Relaxed crystal structures

Ru2InSb5 (P4/mmm), relaxed in r2SCAN+rVV10:
{"group": "P4/mmm", "cell": {"a": 4.493, "c": 9.455}, "sites": [["Ru", "2e", 0, 0.5, 0.5], ["In", "1a", 0, 0, 0], ["Sb", "1c", 0.5, 0.5, 0], ["Sb", "2g", 0, 0, 0.3279], ["Sb", "2h", 0.5, 0.5, 0.3262]]}

Ru2InSb5 (Pmn21), relaxed in r2SCAN+rVV10:
{"group": "Pmn2_1", "cell": {"a": 3.348, "b": 18.421, "c": 6.081}, "sites": [["Ru", "2a", 0, 0.9135, 0.646], ["Ru", "2a", 0, 0.4118, 0.8291], ["Sb", "2a", 0, 0.1339, 0.8485], ["Sb", "2a", 0, 0.0417, 0.4564], ["In", "2a", 0, 0.7793, 0.7969], ["Sb", "2a", 0, 0.6345, 0.6317], ["Sb", "2a", 0, 0.5408, 0.0138], ["Sb", "2a", 0, 0.2767, 0.666]]}

Ru2InSb5 (C2/m), relaxed in r2SCAN+rVV10:
{"group": "C2/m", "cell": {"a": 13.342, "b": 9.291, "c": 9.348, "beta": 135.29}, "sites": [["Ru", "4e", 0.25, 0.25, 0], ["Ru", "4f", 0.25, 0.25, 0.5], ["In", "4i", 0.3333, 0, 0.1816], ["Sb", "4i", 0.3118, 0, 0.4721], ["Sb", "8j", 0.154, 0.3355, 0.1492], ["Sb", "8j", 0.0018, 0.1596, 0.661]]}

Ru2InSb5 (Cmc21), relaxed in r2SCAN+rVV10:
{"group": "Cmc2_1", "cell": {"a": 17.176, "b": 6.373, "c": 6.368}, "sites": [["Ru", "8b", 0.0882, 0.7397, 0], ["In", "4a", 0, 0.9156, 0.3358], ["Sb", "4a", 0, 0.5925, 0.6599], ["Sb", "8b", 0.1636, 0.0814, 0.1726], ["Sb", "8b", 0.1679, 0.4127, 0.8305]]}

Ru2InSb5 (Pc), relaxed in r2SCAN+rVV10:
{"group": "Pn", "cell": {"a": 5.959, "b": 95.398, "c": 3.208, "beta": 90.01}, "sites": [["Ru", "2a", 0.5045, 0.0175, 0.5002], ["Sb", "2a", 0.8221, 0.0274, 0.0002], ["Sb", "2a", 0.1868, 0.0076, 0.0002], ["Ru", "2a", 0.0044, 0.0526, 0.0002], ["Sb", "2a", 0.6867, 0.0625, 0.5002], ["Sb", "2a", 0.322, 0.0427, 0.5002], ["Ru", "2a", 0.5045, 0.0877, 0.5003], ["Sb", "2a", 0.8223, 0.0976, 0.0003], ["Sb", "2a", 0.1869, 0.0778, 0.0002], ["Ru", "2a", 0.0044, 0.1227, 0.0003], ["Sb", "2a", 0.6866, 0.1326, 0.5003], ["Sb", "2a", 0.3219, 0.1128, 0.5003], ["Ru", "2a", 0.5046, 0.1578, 0.5004], ["Sb", "2a", 0.8224, 0.1677, 0.0005], ["Sb", "2a", 0.1871, 0.1479, 0.0004], ["Ru", "2a", 0.0044, 0.1929, 0.0005], ["Sb", "2a", 0.6865, 0.2027, 0.5005], ["Sb", "2a", 0.3217, 0.1829, 0.5005], ["Ru", "2a", 0.5046, 0.228, 0.5006], ["Sb", "2a", 0.8226, 0.2378, 0.0007], ["Sb", "2a", 0.1874, 0.218, 0.0006], ["Ru", "2a", 0.0042, 0.263, 0.0008], ["Sb", "2a", 0.6859, 0.2728, 0.5008], ["Sb", "2a", 0.3211, 0.253, 0.5008], ["Ru", "2a", 0.5054, 0.2981, 0.501], ["Sb", "2a", 0.8237, 0.3078, 0.001], ["Sb", "2a", 0.1896, 0.288, 0.0009], ["Ru", "2a", 0, 0.333, 0], ["Sb", "2a", 0.6822, 0.3415, 0.5047], ["Sb", "2a", 0.3126, 0.323, 0.4997], ["Sb", "2a", 0.1183, 0.3616, 0.0074], ["In", "2a", 0.6064, 0.369, 0.1122], ["In", "2a", 0.0948, 0.3939, 0.7457], ["Sb", "2a", 0.5941, 0.3965, 0.555], ["Sb", "2a", 0.0987, 0.425, 0.0503], ["In", "2a", 0.5995, 0.4263, 0.2017], ["In", "2a", 0.098, 0.455, 0.7544], ["Sb", "2a", 0.5979, 0.4557, 0.562], ["Sb", "2a", 0.0992, 0.4852, 0.0621], ["In", "2a", 0.5987, 0.4853, 0.2245]]}

Ru2InSb5 (P21), relaxed in r2SCAN+rVV10:
{"group": "P2_1", "cell": {"a": 6.744, "b": 6.682, "c": 43.109, "beta": 90.9}, "sites": [["Ru", "2a", 0.0549, 0, 0.2288], ["Ru", "2a", 0.0946, 0.4991, 0.0981], ["Ru", "2a", 0.1351, 0.9991, 0.9673], ["Ru", "2a", 0.1753, 0.4994, 0.8364], ["Ru", "2a", 0.214, 0.005, 0.7066], ["Ru", "2a", 0.278, 0.0001, 0.2937], ["Ru", "2a", 0.325, 0.4994, 0.1635], ["Ru", "2a", 0.3649, 0.9991, 0.0327], ["Ru", "2a", 0.4054, 0.4992, 0.9019], ["Ru", "2a", 0.4452, 0.998, 0.7711], ["In", "2a", 0.0069, 0.7444, 0.538], ["In", "2a", 0.0154, 0.2449, 0.6134], ["In", "2a", 0.4357, 0.6941, 0.359], ["In", "2a", 0.4864, 0.237, 0.3888], ["In", "2a", 0.4965, 0.7431, 0.4648], ["Sb", "2a", 0.0049, 0.1405, 0.0207], ["Sb", "2a", 0.0345, 0.8578, 0.8482], ["Sb", "2a", 0.0454, 0.3576, 0.8898], ["Sb", "2a", 0.0677, 0.6507, 0.718], ["Sb", "2a", 0.0848, 0.1416, 0.7595], ["Sb", "2a", 0.1523, 0.6385, 0.3053], ["Sb", "2a", 0.1574, 0.0894, 0.3512], ["Sb", "2a", 0.1795, 0.901, 0.6477], ["Sb", "2a", 0.1851, 0.8583, 0.1755], ["Sb", "2a", 0.1982, 0.3577, 0.2175], ["Sb", "2a", 0.2249, 0.6405, 0.0447], ["Sb", "2a", 0.2347, 0.1405, 0.0862], ["Sb", "2a", 0.2446, 0.995, 0.4997], ["Sb", "2a", 0.2469, 0.5016, 0.4268], ["Sb", "2a", 0.2629, 0.4847, 0.5737], ["Sb", "2a", 0.265, 0.8578, 0.9138], ["Sb", "2a", 0.2752, 0.3577, 0.9553], ["Sb", "2a", 0.3054, 0.6402, 0.7829], ["Sb", "2a", 0.3152, 0.1401, 0.8244], ["Sb", "2a", 0.3526, 0.3662, 0.6943], ["Sb", "2a", 0.4147, 0.8561, 0.2411], ["Sb", "2a", 0.4356, 0.3546, 0.2845], ["Sb", "2a", 0.4547, 0.6404, 0.1102], ["Sb", "2a", 0.4652, 0.1412, 0.1516], ["Sb", "2a", 0.495, 0.8577, 0.9793]]}

Ru2InSb5 (P21), relaxed in r2SCAN+rVV10:
{"group": "P2_1", "cell": {"a": 6.416, "b": 5.991, "c": 49.731, "beta": 85.11}, "sites": [["Ru", "2a", 0.3527, -0.0011, 0.0337], ["Ru", "2a", 0.8527, -0.0011, 0.0337], ["Sb", "2a", 0.0901, 0.6816, 0.0527], ["Sb", "2a", 0.5901, 0.6816, 0.0527], ["Sb", "2a", 0.1153, 0.3161, 0.0147], ["Sb", "2a", 0.6153, 0.3161, 0.0147], ["Ru", "2a", 0.0581, 0.4988, 0.1011], ["Ru", "2a", 0.5581, 0.499, 0.1011], ["Sb", "2a", 0.2955, 0.8163, 0.1201], ["Sb", "2a", 0.7956, 0.8163, 0.1201], ["Sb", "2a", 0.3208, 0.1818, 0.0821], ["Sb", "2a", 0.8206, 0.1818, 0.0821], ["Ru", "2a", 0.2639, -0.0013, 0.1685], ["Ru", "2a", 0.7631, -0.0012, 0.1686], ["Sb", "2a", 0.0013, 0.6812, 0.1873], ["Sb", "2a", 0.5008, 0.6811, 0.1876], ["Sb", "2a", 0.0262, 0.3153, 0.1494], ["Sb", "2a", 0.5261, 0.3162, 0.1495], ["Ru", "2a", -0.0296, 0.4989, 0.2356], ["Ru", "2a", 0.4682, 0.5, 0.2363], ["Sb", "2a", 0.207, 0.8162, 0.255], ["Sb", "2a", 0.7069, 0.8161, 0.2547], ["Sb", "2a", 0.2325, 0.1818, 0.2169], ["Sb", "2a", 0.731, 0.1838, 0.2168], ["Ru", "2a", 0.1741, -0.0042, 0.3036], ["Ru", "2a", 0.6757, -0.0014, 0.3027], ["Sb", "2a", -0.0857, 0.6759, 0.3199], ["Sb", "2a", 0.4104, 0.6903, 0.3243], ["Sb", "2a", -0.0603, 0.3094, 0.2831], ["Sb", "2a", 0.4352, 0.3197, 0.2854], ["Sb", "2a", 0.1236, 0.1794, 0.3533], ["Sb", "2a", 0.6803, 0.1767, 0.3516], ["In", "2a", 0.6581, 0.6362, 0.374], ["In", "2a", 0.4353, 0.1463, 0.403], ["In", "2a", 0.0296, 0.8389, 0.3948], ["Sb", "2a", 0.3048, 0.5779, 0.4252], ["Sb", "2a", 0.7893, 1.0895, 0.4347], ["In", "2a", 0.0388, 0.3559, 0.4658], ["In", "2a", 0.546, 0.7803, 0.4653], ["Sb", "2a", 0.2516, 1.0485, 0.496]]}

Ru2InSb5 (Cc), relaxed in r2SCAN+rVV10:
{"group": "Cc", "cell": {"a": 19.549, "b": 6.816, "c": 6.82, "beta": 125.37}, "sites": [["Ru", "4a", 0.16, 0.244, 0.53], ["Ru", "4a", 0.834, 0.7541, 0.5854], ["Sb", "4a", 0.1297, 0.8832, 0.3468], ["Sb", "4a", 0.8663, 0.1097, 0.7711], ["Sb", "4a", 0.195, 0.4073, 0.2353], ["Sb", "4a", 0.8079, 0.603, 0.8931], ["Sb", "4a", -0.0041, 0.3244, 0.4431], ["In", "4a", 0.0231, 0.2689, 1.0596]]}

Ru2InSb5 (Pnma), relaxed in r2SCAN+rVV10:
{"group": "Pnma", "cell": {"a": 6.796, "b": 15.436, "c": 6.844}, "sites": [["Ru", "8d", 0.8899, 0.092, 0.0009], ["Sb", "8d", 0.0192, 0.1234, 0.3614], ["Sb", "8d", 0.2374, 0.0551, 0.8493], ["In", "4c", 0.1527, 0.25, 0.0385], ["Sb", "4c", 0.7516, 0.25, 0.8814]]}

Ru2InSb5 (P21/c), relaxed in r2SCAN+rVV10:
{"group": "P2_1/c", "cell": {"a": 33.018, "b": 6.698, "c": 6.732, "beta": 91.48}, "sites": [["Ru", "4e", 0.0427, 0, 0.3936], ["Ru", "4e", 0.1282, 0, 0.1807], ["Ru", "4e", 0.2135, 0.5008, 0.4687], ["Ru", "4e", 0.298, 0.0039, 0.7563], ["In", "4e", 0.4456, 0.0825, 0.6876], ["In", "4e", 0.4855, 0.7161, 0.5092], ["Sb", "4e", 0.0271, 0.6415, 0.2507], ["Sb", "4e", 0.0584, 0.1416, 0.0366], ["Sb", "4e", 0.1125, 0.6418, 0.0375], ["Sb", "4e", 0.1439, 0.1411, 0.8234], ["Sb", "4e", 0.1982, 0.6408, 0.8252], ["Sb", "4e", 0.2291, 0.1432, 0.6115], ["Sb", "4e", 0.2838, 0.6478, 0.6055], ["Sb", "4e", 0.3164, 0.1332, 0.3931], ["Sb", "4e", 0.3725, 0.5806, 0.3549], ["Sb", "4e", 0.3963, 0.5082, 0.7803]]}
